Relaxed structures from a DFT study of these cases:
- pseudomorphic Fe on Cu(100)
- Fe (Im-3m)

They can include metastable forms and reference structures, such as a clean host or a free molecule. Learned potentials proposed many of the starting structures, and made any amorphous part.

Whole layers (Cu9Fe, net moment 3 μB), relaxed in r2SCAN+rVV10 with the first 2 atoms held:
10
Lattice="2.5177 0 0 0 2.5177 0 0 0 36.2" pbc="T T F"
Cu 0 0 2
Cu 1.259 1.259 3.78
Cu 0 0 5.568
Cu 1.259 1.259 7.353
Cu 0 0 9.135
Cu 1.259 1.259 10.919
Cu 0 0 12.7
Cu 1.259 1.259 14.48
Cu 0 0 16.269
Fe 1.259 1.259 18.11

Whole layers (Cu9Fe, net moment 2.8 μB), relaxed in PBEsol with the first 2 atoms held:
10
Lattice="2.52 0 0 0 2.52 0 0 0 36.2326" pbc="T T F"
Cu 0 0 2.002
Cu 1.26 1.26 3.784
Cu 0 0 5.571
Cu 1.26 1.26 7.356
Cu 0 0 9.139
Cu 1.26 1.26 10.925
Cu 0 0 12.708
Cu 1.26 1.26 14.489
Cu 0 0 16.281
Fe 1.26 1.26 18.065

Whole layers (Cu9Fe, net moment 2.8 μB), relaxed in rev-vdW-DF2 with the first 2 atoms held:
10
Lattice="2.5511 0 0 0 2.5511 0 0 0 36.68" pbc="T T F"
Cu 0 0 2.026
Cu 1.276 1.276 3.83
Cu 0 0 5.641
Cu 1.276 1.276 7.45
Cu 0 0 9.256
Cu 1.276 1.276 11.065
Cu 0 0 12.871
Cu 1.276 1.276 14.674
Cu 0 0 16.486
Fe 1.276 1.276 18.293

Whole layers (Cu9Fe, net moment 2.9 μB), relaxed in RPBE with the first 2 atoms held:
10
Lattice="2.5973 0 0 0 2.5973 0 0 0 37.3439" pbc="T T F"
Cu 0 0 2.063
Cu 1.299 1.299 3.9
Cu 0 0 5.742
Cu 1.299 1.299 7.583
Cu 0 0 9.421
Cu 1.299 1.299 11.26
Cu 0 0 13.098
Cu 1.299 1.299 14.934
Cu 0 0 16.781
Fe 1.299 1.299 18.622

Whole layers (Cu9Fe2, net moment 5.8 μB), relaxed in r2SCAN+rVV10 with the first 2 atoms held:
11
Lattice="2.5177 0 0 0 2.5177 0 0 0 36.2" pbc="T T F"
Cu 0 0 2
Cu 1.259 1.259 3.78
Cu 0 0 5.568
Cu 1.259 1.259 7.352
Cu 0 0 9.133
Cu 1.259 1.259 10.916
Cu 0 0 12.697
Cu 1.259 1.259 14.476
Cu 0 0 16.264
Fe 1.259 1.259 18.142
Fe 0 0 20.025

Whole layers (Cu9Fe2, net moment 5.5 μB), relaxed in PBEsol with the first 2 atoms held:
11
Lattice="2.52 0 0 0 2.52 0 0 0 36.2326" pbc="T T F"
Cu 0 0 2.002
Cu 1.26 1.26 3.784
Cu 0 0 5.571
Cu 1.26 1.26 7.356
Cu 0 0 9.139
Cu 1.26 1.26 10.923
Cu 0 0 12.706
Cu 1.26 1.26 14.488
Cu 0 0 16.28
Fe 1.26 1.26 18.102
Fe 0 0 19.924

Whole layers (Cu9Fe2, net moment 5.5 μB), relaxed in rev-vdW-DF2 with the first 2 atoms held:
11
Lattice="2.5511 0 0 0 2.5511 0 0 0 36.68" pbc="T T F"
Cu 0 0 2.026
Cu 1.276 1.276 3.83
Cu 0 0 5.641
Cu 1.276 1.276 7.449
Cu 0 0 9.255
Cu 1.276 1.276 11.062
Cu 0 0 12.866
Cu 1.276 1.276 14.673
Cu 0 0 16.488
Fe 1.276 1.276 18.332
Fe 0 0 20.168

Whole layers (Cu9Fe2, net moment 5.7 μB), relaxed in RPBE with the first 2 atoms held:
11
Lattice="2.5973 0 0 0 2.5973 0 0 0 37.3439" pbc="T T F"
Cu 0 0 2.063
Cu 1.299 1.299 3.9
Cu 0 0 5.742
Cu 1.299 1.299 7.583
Cu 0 0 9.421
Cu 1.299 1.299 11.26
Cu 0 0 13.096
Cu 1.299 1.299 14.934
Cu 0 0 16.782
Fe 1.299 1.299 18.666
Fe 0 0 20.53

Whole layers (Cu9Fe3, net moment 8 μB), relaxed in PBEsol with the first 2 atoms held:
12
Lattice="2.52 0 0 0 2.52 0 0 0 36.2326" pbc="T T F"
Cu 0 0 2.002
Cu 1.26 1.26 3.784
Cu 0 0 5.57
Cu 1.26 1.26 7.356
Cu 0 0 9.139
Cu 1.26 1.26 10.924
Cu 0 0 12.705
Cu 1.26 1.26 14.486
Cu 0 0 16.277
Fe 1.26 1.26 18.088
Fe 0 0 19.955
Fe 1.26 1.26 21.774

Whole layers (Cu9Fe3, net moment 8.1 μB), relaxed in rev-vdW-DF2 with the first 2 atoms held:
12
Lattice="2.5511 0 0 0 2.5511 0 0 0 36.68" pbc="T T F"
Cu 0 0 2.026
Cu 1.276 1.276 3.83
Cu 0 0 5.64
Cu 1.276 1.276 7.448
Cu 0 0 9.254
Cu 1.276 1.276 11.061
Cu 0 0 12.864
Cu 1.276 1.276 14.667
Cu 0 0 16.481
Fe 1.276 1.276 18.313
Fe 0 0 20.194
Fe 1.276 1.276 22.024

Whole layers (Cu9Fe3, net moment 8.3 μB), relaxed in RPBE with the first 2 atoms held:
12
Lattice="2.5973 0 0 0 2.5973 0 0 0 37.3439" pbc="T T F"
Cu 0 0 2.063
Cu 1.299 1.299 3.9
Cu 0 0 5.743
Cu 1.299 1.299 7.584
Cu 0 0 9.423
Cu 1.299 1.299 11.263
Cu 0.001 0.001 13.099
Cu 1.299 1.299 14.936
Cu 0.001 0.001 16.784
Fe 1.306 1.306 18.657
Fe 0.094 0.094 20.552
Fe 1.514 1.514 22.379

Whole layers (Cu9Fe3, net moment 8.6 μB), relaxed in r2SCAN+rVV10 with the first 2 atoms held:
12
Lattice="2.5177 0 0 0 2.5177 0 0 0 36.2" pbc="T T F"
Cu 0 0 2
Cu 1.259 1.259 3.78
Cu 0 0 5.569
Cu 1.259 1.259 7.353
Cu 0 0 9.136
Cu 1.259 1.259 10.919
Cu 0 0 12.7
Cu 1.259 1.259 14.479
Cu 0 0 16.269
Fe 1.259 1.259 18.13
Fe 0 0 20.056
Fe 1.259 1.259 21.945

Whole layers (Cu9Fe, net moment 2.9 μB), relaxed in r2SCAN+rVV10 with the first 2 atoms held:
10
Lattice="2.5177 0 0 0 2.5177 0 0 0 36.2" pbc="T T F"
Cu 0 0 2
Cu 1.259 1.259 3.78
Cu 0 0 5.568
Cu 1.259 1.259 7.352
Cu 0 0 9.135
Cu 1.259 1.259 10.918
Cu 0 0 12.696
Cu 1.259 1.259 14.481
Fe 0 0 16.342
Cu 1.259 1.259 18.137

Whole layers (Cu9Fe, net moment 2.6 μB), relaxed in PBEsol with the first 2 atoms held:
10
Lattice="2.52 0 0 0 2.52 0 0 0 36.2326" pbc="T T F"
Cu 0 0 2.002
Cu 1.26 1.26 3.784
Cu 0 0 5.57
Cu 1.26 1.26 7.356
Cu 0 0 9.139
Cu 1.26 1.26 10.924
Cu 0 0 12.704
Cu 1.26 1.26 14.49
Fe 0 0 16.3
Cu 1.26 1.26 18.039

Whole layers (Cu9Fe, net moment 2.7 μB), relaxed in rev-vdW-DF2 with the first 2 atoms held:
10
Lattice="2.5511 0 0 0 2.5511 0 0 0 36.68" pbc="T T F"
Cu 0 0 2.026
Cu 1.276 1.276 3.83
Cu 0 0 5.64
Cu 1.276 1.276 7.449
Cu 0 0 9.255
Cu 1.276 1.276 11.061
Cu 0 0 12.865
Cu 1.276 1.276 14.674
Fe 0 0 16.506
Cu 1.276 1.276 18.27

Whole layers (Cu9Fe, net moment 2.8 μB), relaxed in RPBE with the first 2 atoms held:
10
Lattice="2.5973 0 0 0 2.5973 0 0 0 37.3439" pbc="T T F"
Cu 0 0 2.063
Cu 1.299 1.299 3.9
Cu 0 0 5.742
Cu 1.299 1.299 7.583
Cu 0 0 9.421
Cu 1.299 1.299 11.259
Cu 0 0 13.094
Cu 1.299 1.299 14.937
Fe 0 0 16.805
Cu 1.299 1.299 18.603
